Relaxed structures: F-43m BN(110) on I-42d CdSnAs2(101)

9 cells of BN(110) on 2 of CdSnAs2(101), with [1-11] along [010]; the film is strained by +1.5% and −2.1% in the plane and +0.1% along its normal. The learned potential PET-MAD placed the film on the substrate, for up to three pairs of terminations. DFT then relaxed up to 6 Å on each side of the interface, with the rest of the substrate held and the rest of the film rigid, and the same atoms of each slab alone.

The strained slab of F-43m BN(110) alone (99 B and 99 N atoms), relaxed in r2SCAN+rVV10:
198
Lattice="6.1211 0 0 0 13.4611 0 0 0 25.92" pbc="T T F"
N 2.013 1.353 6.581
N 6.093 2.851 6.583
N 4.057 4.348 6.583
N 2.014 5.846 6.58
N 6.097 7.341 6.58
N 4.049 8.832 6.582
N 2.015 10.331 6.58
N 6.096 11.824 6.582
N 4.057 13.319 6.58
B 2.648 0.061 6.79
B 0.605 1.56 6.795
B 4.684 3.054 6.796
B 2.649 4.555 6.793
B 0.607 6.049 6.797
B 4.688 7.543 6.791
B 2.641 9.037 6.795
B 0.606 10.531 6.793
B 4.686 12.025 6.791
N 6.104 0.645 7.823
B 4.585 0.669 7.798
N 4.064 2.14 7.825
B 2.545 2.164 7.798
N 2.027 3.639 7.821
B 0.506 3.665 7.797
N 6.105 5.136 7.823
B 4.586 5.16 7.801
N 4.066 6.633 7.822
B 2.546 6.652 7.799
B 0.507 8.147 7.8
N 2.027 8.123 7.827
B 4.589 9.642 7.796
N 6.109 9.621 7.827
B 2.547 11.138 7.799
N 4.067 11.115 7.823
B 0.505 12.634 7.801
N 2.026 12.611 7.822
B 0.497 1.415 9.144
N 2.03 1.41 9.133
B 4.58 2.905 9.144
N 6.111 2.91 9.13
B 2.542 4.403 9.145
N 4.074 4.399 9.133
B 0.501 5.897 9.145
N 2.031 5.896 9.133
B 4.582 7.395 9.146
N 6.113 7.39 9.133
B 2.546 8.892 9.146
N 4.078 8.889 9.131
B 0.505 10.384 9.148
N 2.035 10.384 9.134
B 4.586 11.881 9.145
N 6.118 11.875 9.135
B 2.542 13.378 9.145
N 4.074 13.374 9.132
B 4.576 0.658 10.405
N 6.111 0.658 10.405
B 2.536 2.154 10.405
N 4.07 2.153 10.405
B 0.495 3.649 10.405
N 2.03 3.649 10.405
B 4.576 5.145 10.405
N 6.111 5.145 10.405
B 2.536 6.641 10.405
N 4.07 6.64 10.405
B 0.495 8.136 10.405
N 2.03 8.136 10.405
B 4.576 9.632 10.405
N 6.111 9.632 10.405
B 2.536 11.128 10.405
N 4.07 11.127 10.405
B 0.495 12.624 10.405
N 2.03 12.623 10.405
B 0.495 1.406 11.683
N 2.03 1.405 11.683
B 4.576 2.902 11.683
N 6.111 2.901 11.683
B 2.536 4.397 11.683
N 4.07 4.397 11.683
B 0.495 5.893 11.683
N 2.03 5.893 11.683
B 4.576 7.389 11.683
N 6.111 7.388 11.683
B 2.536 8.884 11.683
N 4.07 8.884 11.683
B 0.495 10.38 11.683
N 2.03 10.38 11.683
B 4.576 11.876 11.683
N 6.111 11.875 11.683
B 2.536 13.371 11.683
N 4.07 13.371 11.683
B 4.576 0.658 12.961
N 6.111 0.658 12.961
B 2.536 2.154 12.961
N 4.07 2.153 12.961
B 0.495 3.649 12.961
N 2.03 3.649 12.961
B 4.576 5.145 12.961
N 6.111 5.145 12.961
B 2.536 6.641 12.961
N 4.07 6.64 12.961
B 0.495 8.136 12.961
N 2.03 8.136 12.961
B 4.576 9.632 12.961
N 6.111 9.632 12.961
B 2.536 11.128 12.961
N 4.07 11.127 12.961
B 0.495 12.624 12.961
N 2.03 12.623 12.961
B 0.495 1.406 14.238
N 2.03 1.405 14.238
B 4.576 2.902 14.238
N 6.111 2.901 14.238
B 2.536 4.397 14.238
N 4.07 4.397 14.238
B 0.495 5.893 14.238
N 2.03 5.893 14.238
B 4.576 7.389 14.238
N 6.111 7.388 14.238
B 2.536 8.884 14.238
N 4.07 8.884 14.238
B 0.495 10.38 14.238
N 2.03 10.38 14.238
B 4.576 11.876 14.238
N 6.111 11.875 14.238
B 2.536 13.371 14.238
N 4.07 13.371 14.238
B 4.576 0.658 15.516
N 6.111 0.658 15.516
B 2.536 2.154 15.516
N 4.07 2.153 15.516
B 0.495 3.649 15.516
N 2.03 3.649 15.516
B 4.576 5.145 15.516
N 6.111 5.145 15.516
B 2.536 6.641 15.516
N 4.07 6.64 15.516
B 0.495 8.136 15.516
N 2.03 8.136 15.516
B 4.576 9.632 15.516
N 6.111 9.632 15.516
B 2.536 11.128 15.516
N 4.07 11.127 15.516
B 0.495 12.624 15.516
N 2.03 12.623 15.516
B 0.497 1.409 16.767
N 2.032 1.406 16.784
B 4.578 2.905 16.767
N 6.112 2.902 16.784
B 2.538 4.4 16.767
N 4.072 4.397 16.784
B 0.497 5.896 16.767
N 2.032 5.893 16.784
B 4.578 7.392 16.767
N 6.112 7.389 16.784
B 2.538 8.887 16.767
N 4.072 8.884 16.784
B 0.497 10.383 16.767
N 2.032 10.38 16.784
B 4.578 11.879 16.767
N 6.112 11.876 16.784
B 2.538 13.374 16.767
N 4.072 13.371 16.784
N 6.103 0.638 18.089
B 4.581 0.66 18.108
N 4.062 2.134 18.089
B 2.541 2.156 18.108
N 2.022 3.63 18.089
B 0.5 3.652 18.108
B 4.581 5.147 18.108
N 6.103 5.126 18.089
B 2.541 6.643 18.108
N 4.062 6.621 18.089
B 0.5 8.139 18.108
N 2.022 8.117 18.089
B 4.581 9.634 18.108
N 6.103 9.613 18.089
B 2.541 11.13 18.108
N 4.062 11.108 18.089
B 0.5 12.626 18.108
N 2.022 12.604 18.089
B 2.647 0.064 19.112
B 0.607 1.56 19.112
B 4.688 3.055 19.112
B 2.647 4.551 19.112
B 0.607 6.047 19.112
B 4.688 7.543 19.112
B 2.647 9.038 19.112
B 0.607 10.534 19.112
B 4.688 12.03 19.112
N 2.012 1.352 19.334
N 6.092 2.848 19.334
N 4.052 4.343 19.334
N 2.012 5.839 19.334
N 6.092 7.335 19.334
N 4.052 8.83 19.334
N 2.012 10.326 19.334
N 6.092 11.822 19.334
N 4.052 13.317 19.334
